Relaxed structures from a DFT study of the reaction PH3(g) → PH2* + H* (dissociative adsorption; PH2 goes to the Si atom and H to the Sn atom) at the two atoms of one dimer (bare Si and bare Sn) on clean Si(001)-2×1

They can include metastable forms and reference structures, such as a clean host or a free molecule. Learned potentials proposed many of the starting structures, and made any amorphous part.

A slab (H35PSi111Sn), relaxed in r2SCAN+rVV10 with the first 64 atoms held:
148
Lattice="15.3748 0 0 0 15.3748 0 0 0 25" pbc="T T F"
H 1.922 0.789 6
H 5.766 0.789 6
H 9.609 0.789 6
H 13.453 0.789 6
H 1.922 3.055 6
H 5.766 3.055 6
H 9.609 3.055 6
H 13.453 3.055 6
H 1.922 4.633 6
H 5.766 4.633 6
H 9.609 4.633 6
H 13.453 4.633 6
H 1.922 6.899 6
H 5.766 6.899 6
H 9.609 6.899 6
H 13.453 6.899 6
H 1.922 8.476 6
H 5.766 8.476 6
H 9.609 8.476 6
H 13.453 8.476 6
H 1.922 10.742 6
H 5.766 10.742 6
H 9.609 10.742 6
H 13.453 10.742 6
H 1.922 12.32 6
H 5.766 12.32 6
H 9.609 12.32 6
H 13.453 12.32 6
H 1.922 14.586 6
H 5.766 14.586 6
H 9.609 14.586 6
H 13.453 14.586 6
Si 1.922 1.922 6.968
Si 5.766 1.922 6.968
Si 9.609 1.922 6.968
Si 13.453 1.922 6.968
Si 1.922 5.766 6.968
Si 5.766 5.766 6.968
Si 9.609 5.766 6.968
Si 13.453 5.766 6.968
Si 1.922 9.609 6.968
Si 5.766 9.609 6.968
Si 9.609 9.609 6.968
Si 13.453 9.609 6.968
Si 1.922 13.453 6.968
Si 5.766 13.453 6.968
Si 9.609 13.453 6.968
Si 13.453 13.453 6.968
Si 0 1.922 8.327
Si 3.844 1.922 8.327
Si 7.687 1.922 8.327
Si 11.531 1.922 8.327
Si 0 5.766 8.327
Si 3.844 5.766 8.327
Si 7.687 5.766 8.327
Si 11.531 5.766 8.327
Si 0 9.609 8.327
Si 3.844 9.609 8.327
Si 7.687 9.609 8.327
Si 11.531 9.609 8.327
Si 0 13.453 8.327
Si 3.844 13.453 8.327
Si 7.687 13.453 8.327
Si 11.531 13.453 8.327
Si 3.909 0 9.681
Si 7.675 0 9.686
Si 11.599 0 9.681
Si 15.361 0 9.687
Si 3.862 3.842 9.682
Si 7.631 3.844 9.688
Si 11.54 3.843 9.69
Si 15.317 3.839 9.675
Si 3.906 7.687 9.681
Si 7.663 7.687 9.682
Si 11.585 7.687 9.682
Si 15.355 7.687 9.686
Si 3.861 11.533 9.682
Si 7.632 11.531 9.688
Si 11.54 11.531 9.69
Si 15.316 11.536 9.675
Si 1.956 0.001 10.942
Si 9.647 0 10.941
Si 1.892 3.842 10.937
Si 1.951 7.688 10.94
Si 9.629 7.688 10.938
Si 1.892 11.533 10.938
Si 9.579 3.857 10.969
Si 9.579 11.517 10.97
Si 5.795 0.001 11.14
Si 13.484 0 11.143
Si 5.737 3.841 11.137
Si 13.432 3.827 11.125
Si 5.787 7.688 11.142
Si 13.472 7.688 11.138
Si 5.736 11.534 11.136
Si 13.431 11.547 11.125
Si 1.922 1.924 12.268
Si 9.61 1.918 12.281
Si 1.923 5.764 12.264
Si 9.576 5.79 12.284
Si 1.923 9.611 12.265
Si 9.576 9.584 12.286
Si 1.923 13.452 12.267
Si 9.611 13.457 12.28
Si 5.763 1.92 12.547
Si 13.479 5.745 12.52
Si 5.767 5.757 12.543
Si 5.766 9.619 12.542
Si 13.476 9.63 12.521
Si 5.763 13.455 12.547
Si 13.452 1.918 12.555
Si 13.451 13.456 12.556
Si 11.448 5.714 13.738
Si 11.448 9.655 13.744
Si 3.738 1.818 13.804
Si 11.431 1.768 13.824
Si 0.108 2.029 13.805
Si 7.785 2.017 13.812
Si 0.111 5.649 13.8
Si 7.786 5.708 13.803
Si 3.74 5.87 13.794
Si 3.74 9.507 13.795
Si 0.109 9.724 13.8
Si 7.784 9.669 13.803
Si 0.108 13.347 13.804
Si 7.786 13.357 13.809
Si 3.738 13.559 13.804
Si 11.43 13.601 13.825
Si 0.997 0 14.536
Si 2.852 3.846 14.537
Si 10.492 3.756 14.513
Si 0.984 7.687 14.526
Si 2.852 11.531 14.537
Si 10.49 11.614 14.52
Si 8.678 0 14.557
Si 8.136 7.689 15.029
Si 8.284 3.856 15.234
Si 3.208 7.688 15.245
Si 8.279 11.52 15.234
Si 3.219 0.001 15.261
Si 0.627 3.841 15.269
Sn 10.749 7.684 15.27
Si 0.626 11.534 15.266
Si 10.905 15.373 15.307
H 7.492 7.687 16.375
H 13.012 7.192 17.086
P 11.817 7.801 17.559
H 11.26 6.552 17.947
